Relaxed structures from a DFT study of Mg on Hf's site in HfO2 (P21/c)

They can include metastable forms, forms that only their symmetry keeps from distorting, and reference structures, such as a clean host or a free molecule. Many lattices were held, and may come from another functional. Learned potentials proposed many of the starting structures, and made any amorphous part.

A supercell with the defect (31 Hf, 1 Mg and 64 O atoms, charge -2), relaxed in r2SCAN:
96
Lattice="1.7293 0 -10.4475 9.3624 0 5.2101 -5.1136 -10.3633 0.0068" pbc="T T T"
O -1.333 -8.654 -9.638
Hf -2.536 -10.203 -8.922
O 4.355 -0.858 -8.657
O -0.771 -6.053 -8.643
O 1.053 -9.026 -7.95
O 1.065 -3.853 -7.911
O 1.542 -6.524 -7.724
O 1.626 -1.267 -7.648
O -1.729 -9.478 -7.025
O 3.378 -4.3 -7.034
Hf -0.01 -5.37 -6.761
Hf 5.083 -5.388 -6.766
Hf 5.087 -0.217 -6.757
Hf 2.189 -7.986 -6.311
Hf 2.166 -2.795 -6.343
Hf 7.344 -2.809 -6.284
O -1.194 -6.904 -6.032
O 3.913 -6.898 -6.038
O 3.919 -1.726 -6.043
O 0.628 -9.101 -5.343
O 5.707 -9.1 -5.337
O 0.604 -3.917 -5.317
O 5.684 -3.931 -5.346
O 1.116 -6.42 -5.113
O 6.23 -6.435 -5.124
O 1.1 -1.265 -5.097
O 6.22 -1.251 -5.121
O -2.178 -8.637 -4.406
O 2.924 -8.604 -4.404
O 7.993 -3.473 -4.436
O 2.92 -3.444 -4.419
Hf 4.653 -2.374 -4.158
Mg 9.701 -2.428 -4.205
Hf -0.446 -7.559 -4.144
Hf 4.664 -7.546 -4.138
Hf -0.46 -2.367 -4.128
Hf 1.818 -10.176 -3.689
Hf -3.373 -10.145 -3.7
Hf 1.754 -4.942 -3.692
Hf 6.878 -4.937 -3.722
O -1.624 -6.05 -3.427
O 3.481 -6.029 -3.431
O 3.476 -0.86 -3.435
O 8.618 -0.839 -3.429
O 0.187 -9.026 -2.719
O 5.302 -9.013 -2.731
O 0.176 -3.843 -2.716
O 5.293 -3.842 -2.727
O 0.684 -6.516 -2.498
O 5.777 -6.521 -2.499
O 0.677 -1.338 -2.51
O 5.789 -1.339 -2.509
O -2.619 -9.505 -1.801
O 2.494 -9.5 -1.786
O 2.493 -4.311 -1.799
O 7.598 -4.331 -1.798
Hf 9.345 -0.253 -1.581
Hf -0.881 -5.402 -1.507
Hf 4.215 -5.394 -1.532
Hf 4.221 -0.224 -1.54
Hf 1.313 -7.998 -1.088
Hf 6.445 -7.996 -1.102
Hf 6.438 -2.811 -1.099
Hf 1.284 -2.793 -1.047
O -2.07 -6.923 -0.812
O 3.044 -6.912 -0.821
O 3.062 -1.737 -0.818
O 8.158 -1.739 -0.817
O -0.251 -9.124 -0.109
O 4.875 -9.11 -0.121
O -0.21 -3.976 -0.121
O 4.872 -3.929 -0.119
O 0.235 -6.466 0.121
O 5.355 -6.436 0.107
O 5.371 -1.258 0.102
O 0.293 -1.241 0.077
O 2.058 -8.631 0.812
O 2.082 -3.453 0.82
O 7.171 -3.449 0.811
Hf -1.343 -7.567 1.091
Hf 3.784 -7.551 1.081
Hf 3.797 -2.37 1.086
Hf 0.893 -10.15 1.533
Hf 6.01 -4.969 1.522
Hf 0.851 -4.93 1.525
O 2.607 -6.043 1.789
O 7.74 -0.842 1.775
O 4.436 -9.022 2.494
O 4.448 -3.848 2.491
O 4.926 -6.521 2.713
O 4.926 -1.329 2.711
O 1.63 -9.492 3.427
O 6.748 -4.347 3.414
Hf 8.464 -0.256 3.723
Hf 5.561 -8.003 4.136
O 7.29 -1.73 4.34

A supercell with the defect (31 Hf, 1 Mg and 64 O atoms, charge -2), relaxed in HSE06:
96
Lattice="1.7293 0 -10.4475 9.3624 0 5.2101 -5.1136 -10.3633 0.0068" pbc="T T T"
O -1.322 -8.672 -9.657
Hf -2.533 -10.206 -8.922
O -0.783 -6.071 -8.624
O 4.344 -0.875 -8.639
O 1.063 -9.027 -7.959
O 1.077 -3.859 -7.914
O 1.531 -6.523 -7.715
O 1.62 -1.26 -7.637
O 3.392 -4.281 -7.054
O -1.719 -9.463 -7.043
Hf -0.013 -5.37 -6.761
Hf 5.078 -5.388 -6.765
Hf 5.083 -0.217 -6.757
Hf 2.194 -7.987 -6.311
Hf 2.171 -2.795 -6.343
Hf 7.349 -2.81 -6.284
O -1.205 -6.888 -6.015
O 3.901 -6.879 -6.02
O 3.909 -1.708 -6.024
O 0.637 -9.097 -5.353
O 5.692 -3.928 -5.354
O 5.716 -9.098 -5.346
O 0.616 -3.915 -5.325
O 1.104 -6.421 -5.104
O 6.218 -6.438 -5.114
O 1.089 -1.266 -5.089
O 6.21 -1.252 -5.112
O 8.002 -3.496 -4.457
O -2.166 -8.656 -4.426
O 2.934 -8.621 -4.423
O 2.931 -3.462 -4.438
Hf 4.649 -2.374 -4.158
Mg 9.696 -2.425 -4.202
Hf -0.451 -7.558 -4.144
Hf 4.659 -7.546 -4.137
Hf -0.463 -2.366 -4.129
Hf 1.82 -10.173 -3.687
Hf -3.369 -10.144 -3.7
Hf 1.759 -4.941 -3.692
Hf 6.882 -4.938 -3.722
O -1.636 -6.068 -3.41
O 3.469 -6.047 -3.413
O 3.466 -0.876 -3.417
O 8.603 -0.849 -3.407
O 0.197 -9.028 -2.726
O 5.312 -9.016 -2.74
O 0.186 -3.844 -2.725
O 5.304 -3.844 -2.736
O 0.673 -6.514 -2.489
O 5.764 -6.522 -2.49
O 0.665 -1.336 -2.503
O 5.778 -1.338 -2.501
O -2.608 -9.489 -1.818
O 2.504 -9.479 -1.802
O 2.504 -4.295 -1.817
O 7.609 -4.315 -1.816
Hf 9.34 -0.252 -1.58
Hf -0.885 -5.405 -1.508
Hf 4.21 -5.395 -1.532
Hf 4.216 -0.225 -1.54
Hf 1.316 -7.998 -1.086
Hf 6.45 -7.999 -1.103
Hf 6.443 -2.812 -1.099
Hf 1.289 -2.793 -1.047
O -2.083 -6.906 -0.793
O 3.033 -6.894 -0.801
O 3.054 -1.721 -0.8
O 8.148 -1.723 -0.801
O -0.24 -9.124 -0.117
O 4.888 -9.108 -0.128
O -0.192 -3.983 -0.132
O 4.883 -3.928 -0.127
O 0.223 -6.471 0.13
O 5.343 -6.437 0.117
O 5.361 -1.261 0.11
O 0.286 -1.243 0.081
O 2.069 -8.647 0.795
O 2.093 -3.469 0.802
O 7.182 -3.467 0.792
Hf -1.349 -7.567 1.092
Hf 3.78 -7.549 1.083
Hf 3.793 -2.37 1.086
Hf 0.898 -10.149 1.532
Hf 6.015 -4.968 1.521
Hf 0.856 -4.929 1.524
O 2.597 -6.059 1.808
O 7.729 -0.858 1.791
O 4.45 -9.021 2.484
O 4.46 -3.85 2.482
O 4.915 -6.518 2.723
O 4.915 -1.326 2.717
O 1.64 -9.474 3.408
O 6.761 -4.328 3.395
Hf 8.459 -0.258 3.723
Hf 5.565 -8.005 4.136
O 7.274 -1.708 4.357

A supercell with the defect (31 Hf, 1 Mg and 64 O atoms, charge -2), relaxed in PBEsol:
96
Lattice="1.7293 0 -10.4475 9.3624 0 5.2101 -5.1136 -10.3633 0.0068" pbc="T T T"
O -1.331 -8.655 -9.639
Hf -2.539 -10.198 -8.923
O 4.353 -0.857 -8.656
O -0.774 -6.053 -8.641
O 1.052 -9.025 -7.947
O 1.068 -3.856 -7.907
O 1.542 -6.526 -7.726
O 1.626 -1.269 -7.65
O -1.728 -9.48 -7.026
O 3.382 -4.3 -7.035
Hf -0.006 -5.375 -6.76
Hf 5.086 -5.394 -6.764
Hf 5.089 -0.222 -6.757
Hf 2.187 -7.991 -6.311
Hf 2.165 -2.799 -6.341
Hf 7.338 -2.814 -6.287
O -1.195 -6.905 -6.031
O 3.911 -6.898 -6.036
O 3.917 -1.727 -6.042
O 0.628 -9.102 -5.34
O 5.707 -9.1 -5.335
O 0.605 -3.918 -5.315
O 5.682 -3.932 -5.344
O 1.115 -6.418 -5.115
O 6.23 -6.435 -5.125
O 1.1 -1.263 -5.1
O 6.219 -1.249 -5.123
O -2.176 -8.637 -4.407
O 2.924 -8.602 -4.405
O 7.99 -3.472 -4.438
O 2.923 -3.443 -4.419
Hf 4.657 -2.369 -4.157
Mg 9.704 -2.422 -4.203
Hf -0.444 -7.554 -4.143
Hf 4.666 -7.542 -4.137
Hf -0.458 -2.362 -4.128
Hf 1.815 -10.169 -3.688
Hf -3.375 -10.14 -3.7
Hf 1.753 -4.937 -3.693
Hf 6.874 -4.933 -3.722
O -1.626 -6.049 -3.426
O 3.479 -6.029 -3.43
O 3.475 -0.86 -3.434
O 8.615 -0.834 -3.426
O 0.187 -9.026 -2.716
O 5.302 -9.013 -2.729
O 0.176 -3.842 -2.714
O 5.293 -3.841 -2.725
O 0.684 -6.517 -2.5
O 5.776 -6.523 -2.5
O 0.677 -1.338 -2.513
O 5.788 -1.34 -2.511
O -2.617 -9.506 -1.802
O 2.496 -9.499 -1.786
O 2.496 -4.312 -1.801
O 7.6 -4.332 -1.8
Hf 9.346 -0.256 -1.579
Hf -0.879 -5.408 -1.507
Hf 4.217 -5.399 -1.531
Hf 4.223 -0.229 -1.539
Hf 1.31 -8.002 -1.087
Hf 6.443 -8.001 -1.102
Hf 6.436 -2.816 -1.099
Hf 1.283 -2.798 -1.05
O -2.072 -6.924 -0.81
O 3.042 -6.912 -0.819
O 3.061 -1.739 -0.817
O 8.157 -1.741 -0.817
O -0.251 -9.125 -0.107
O 4.876 -9.11 -0.119
O -0.208 -3.979 -0.12
O 4.872 -3.93 -0.116
O 0.234 -6.466 0.12
O 5.354 -6.435 0.105
O 5.371 -1.258 0.099
O 0.295 -1.24 0.073
O 2.06 -8.63 0.811
O 2.084 -3.454 0.818
O 7.173 -3.449 0.81
Hf -1.342 -7.562 1.092
Hf 3.787 -7.547 1.082
Hf 3.798 -2.365 1.086
Hf 0.891 -10.145 1.532
Hf 6.008 -4.965 1.521
Hf 0.852 -4.928 1.526
O 2.606 -6.043 1.791
O 7.739 -0.839 1.774
O 4.437 -9.021 2.495
O 4.449 -3.846 2.494
O 4.927 -6.522 2.711
O 4.925 -1.329 2.708
O 1.632 -9.491 3.424
O 6.749 -4.348 3.414
Hf 8.466 -0.26 3.721
Hf 5.559 -8.009 4.136
O 7.283 -1.728 4.335

A supercell with the defect (31 Hf, 1 Mg and 64 O atoms, charge -2), relaxed in RPBE:
96
Lattice="1.7293 0 -10.4475 9.3624 0 5.2101 -5.1136 -10.3633 0.0068" pbc="T T T"
O -1.354 -8.619 -9.603
Mg 0.361 -2.424 -9.407
Hf -2.539 -10.201 -8.922
O -0.748 -6.016 -8.68
O 4.378 -0.821 -8.692
O 1.037 -9.021 -7.938
O 1.046 -3.844 -7.908
O 1.558 -6.528 -7.735
O 1.629 -1.288 -7.674
O -1.753 -9.515 -6.988
O 3.352 -4.339 -6.996
Hf -0.006 -5.369 -6.763
Hf 5.088 -5.389 -6.768
Hf 5.091 -0.219 -6.757
Hf 2.185 -7.986 -6.308
Hf 2.161 -2.797 -6.341
Hf 7.345 -2.808 -6.28
O -1.17 -6.94 -6.068
O 3.937 -6.936 -6.073
O 3.939 -1.762 -6.078
O 0.615 -9.107 -5.33
O 5.694 -9.105 -5.326
O 0.589 -3.922 -5.306
O 5.67 -3.937 -5.334
O 1.132 -6.414 -5.124
O 6.247 -6.429 -5.135
O 1.115 -1.26 -5.111
O 6.234 -1.246 -5.134
O -2.202 -8.599 -4.37
O 2.901 -8.566 -4.367
O 2.898 -3.409 -4.383
O 7.976 -3.427 -4.395
Hf 4.657 -2.374 -4.159
Hf -0.442 -7.558 -4.144
Hf 4.669 -7.545 -4.139
Hf -0.458 -2.365 -4.128
Hf 1.818 -10.177 -3.689
Hf -3.378 -10.143 -3.7
Hf 1.751 -4.943 -3.69
Hf 6.877 -4.93 -3.722
O -1.599 -6.01 -3.462
O 3.504 -5.994 -3.466
O 3.498 -0.824 -3.471
O 8.643 -0.811 -3.47
O 0.171 -9.022 -2.709
O 5.287 -9.01 -2.72
O 0.16 -3.838 -2.704
O 5.276 -3.837 -2.716
O 0.7 -6.52 -2.509
O 5.794 -6.524 -2.511
O 0.694 -1.342 -2.52
O 5.803 -1.343 -2.521
O -2.642 -9.54 -1.767
O 2.471 -9.54 -1.751
O 7.574 -4.367 -1.762
O 2.47 -4.347 -1.763
Hf 9.349 -0.256 -1.586
Hf -0.877 -5.399 -1.505
Hf 4.219 -5.395 -1.533
Hf 4.223 -0.225 -1.542
Hf 1.31 -7.999 -1.088
Hf 6.441 -7.995 -1.101
Hf 6.433 -2.811 -1.098
Hf 1.278 -2.794 -1.046
O 3.067 -6.95 -0.858
O 3.081 -1.772 -0.852
O 8.18 -1.775 -0.852
O -2.045 -6.96 -0.848
O -0.267 -9.127 -0.098
O 4.858 -9.116 -0.114
O -0.235 -3.968 -0.104
O 4.856 -3.934 -0.107
O 0.251 -6.458 0.11
O 5.37 -6.432 0.096
O 5.385 -1.253 0.091
O 0.301 -1.24 0.074
O 2.034 -8.595 0.847
O 7.146 -3.411 0.849
O 2.06 -3.421 0.855
Hf -1.339 -7.566 1.089
Hf 3.787 -7.552 1.079
Hf 3.8 -2.37 1.085
Hf 0.889 -10.15 1.534
Hf 6.007 -4.969 1.524
Hf 0.845 -4.929 1.527
O 7.765 -0.801 1.737
O 2.629 -6.008 1.755
O 4.419 -9.019 2.504
O 4.434 -3.842 2.504
O 4.942 -6.527 2.701
O 4.942 -1.334 2.702
O 1.606 -9.53 3.464
O 6.72 -4.389 3.453
Hf 8.469 -0.255 3.72
Hf 5.558 -8.002 4.136
O 7.322 -1.774 4.297
